Relaxed structures: P-3m1 HfSe2(0001) on P63/mmc MoSe2(0001)

3 cells of HfSe2(0001) on 4 of MoSe2(0001), with [01-10] along [11-20]; the film is strained by +1.8% and +1.8% in the plane and −1.2% along its normal. The learned potential PET-MAD placed the film on the substrate, for up to three pairs of terminations. DFT then relaxed up to 6 Å on each side of the interface, with the rest of the substrate held and the rest of the film rigid, and the same atoms of each slab alone.

The interface (12 Hf, 16 Mo and 56 Se atoms), relaxed in r2SCAN+rVV10:
84
Lattice="6.6199 0 0 -3.31 5.733 0 0 0 61.44" pbc="T T F"
Se 1.66 0.955 6.754
Se 4.97 0.955 6.754
Se 0.005 3.822 6.754
Se 3.315 3.822 6.754
Mo 0.003 1.91 8.409
Mo 3.313 1.91 8.409
Mo -1.652 4.777 8.409
Mo 1.658 4.777 8.409
Se 1.657 0.954 10.058
Se 4.967 0.954 10.058
Se 0.002 3.821 10.058
Se 3.312 3.821 10.058
Se 0 1.911 13.343
Se 3.31 1.911 13.343
Se -1.655 4.777 13.343
Se 1.655 4.777 13.343
Mo 1.655 0.956 15.002
Mo 4.965 0.956 15.002
Mo 0 3.822 15.002
Mo 3.31 3.822 15.002
Se 0 1.911 16.661
Se 3.31 1.911 16.661
Se -1.655 4.777 16.661
Se 1.655 4.777 16.661
Se 1.655 0.956 19.906
Se 4.965 0.956 19.906
Se 0 3.822 19.906
Se 3.31 3.822 19.906
Mo 0 1.911 21.565
Mo 3.31 1.911 21.565
Mo -1.655 4.777 21.565
Mo 1.655 4.777 21.565
Se 1.655 0.956 23.224
Se 4.965 0.956 23.224
Se 0 3.822 23.224
Se 3.31 3.822 23.224
Se 0.009 1.921 26.48
Se 3.32 1.912 26.481
Se -1.65 4.782 26.482
Se 1.666 4.783 26.483
Mo 1.661 0.961 28.137
Mo 4.978 0.96 28.138
Mo 0.008 3.833 28.139
Mo 3.318 3.822 28.14
Se 0.011 1.927 29.789
Se 3.32 1.906 29.79
Se -1.653 4.783 29.796
Se 1.668 4.783 29.8
Se -0.189 0.962 33.239
Se 3.12 2.89 33.238
Se -0.187 4.791 33.232
Hf 4.226 0.968 34.76
Hf 0.915 2.882 34.763
Hf -2.396 4.791 34.769
Se 2.021 0.971 36.291
Se -1.291 2.88 36.292
Se 2.015 4.793 36.296
Se -0.183 0.97 39.389
Se 3.127 2.881 39.389
Se -0.183 4.793 39.389
Hf 4.234 0.973 40.914
Hf 0.924 2.884 40.914
Hf -2.386 4.795 40.914
Se 2.026 0.973 42.438
Se -1.284 2.884 42.438
Se 2.026 4.795 42.438
Se -0.183 0.97 45.503
Se 3.127 2.881 45.503
Se -0.183 4.793 45.503
Hf 4.234 0.973 47.028
Hf 0.924 2.884 47.028
Hf -2.386 4.795 47.028
Se 2.026 0.973 48.552
Se -1.284 2.884 48.552
Se 2.026 4.795 48.552
Se -0.19 0.974 51.65
Se 3.12 2.885 51.65
Se -0.19 4.796 51.65
Hf 4.225 0.969 53.171
Hf 0.915 2.88 53.171
Hf -2.395 4.791 53.171
Se 2.019 0.975 54.694
Se -1.291 2.886 54.694
Se 2.019 4.797 54.694

The strained slab of P-3m1 HfSe2(0001) alone (12 Hf and 24 Se atoms), relaxed in r2SCAN+rVV10:
36
Lattice="6.6199 0 0 -3.31 5.733 0 0 0 34.56" pbc="T T F"
Se -0.179 0.974 6.544
Se 3.131 2.885 6.544
Se -0.179 4.796 6.544
Hf 4.235 0.974 8.072
Hf 0.925 2.885 8.072
Hf -2.385 4.796 8.072
Se 2.028 0.975 9.601
Se -1.282 2.886 9.601
Se 2.028 4.797 9.601
Se -0.177 0.97 12.701
Se 3.133 2.881 12.701
Se -0.177 4.792 12.701
Hf 4.24 0.973 14.225
Hf 0.93 2.884 14.225
Hf -2.38 4.795 14.225
Se 2.032 0.973 15.749
Se -1.278 2.884 15.749
Se 2.032 4.795 15.749
Se -0.177 0.97 18.814
Se 3.133 2.881 18.814
Se -0.177 4.792 18.814
Hf 4.24 0.973 20.339
Hf 0.93 2.884 20.339
Hf -2.38 4.795 20.339
Se 2.032 0.973 21.863
Se -1.278 2.884 21.863
Se 2.032 4.795 21.863
Se -0.184 0.974 24.961
Se 3.126 2.885 24.961
Se -0.184 4.796 24.961
Hf 4.231 0.969 26.482
Hf 0.921 2.88 26.482
Hf -2.389 4.791 26.482
Se 2.025 0.975 28.005
Se -1.285 2.885 28.005
Se 2.025 4.796 28.005
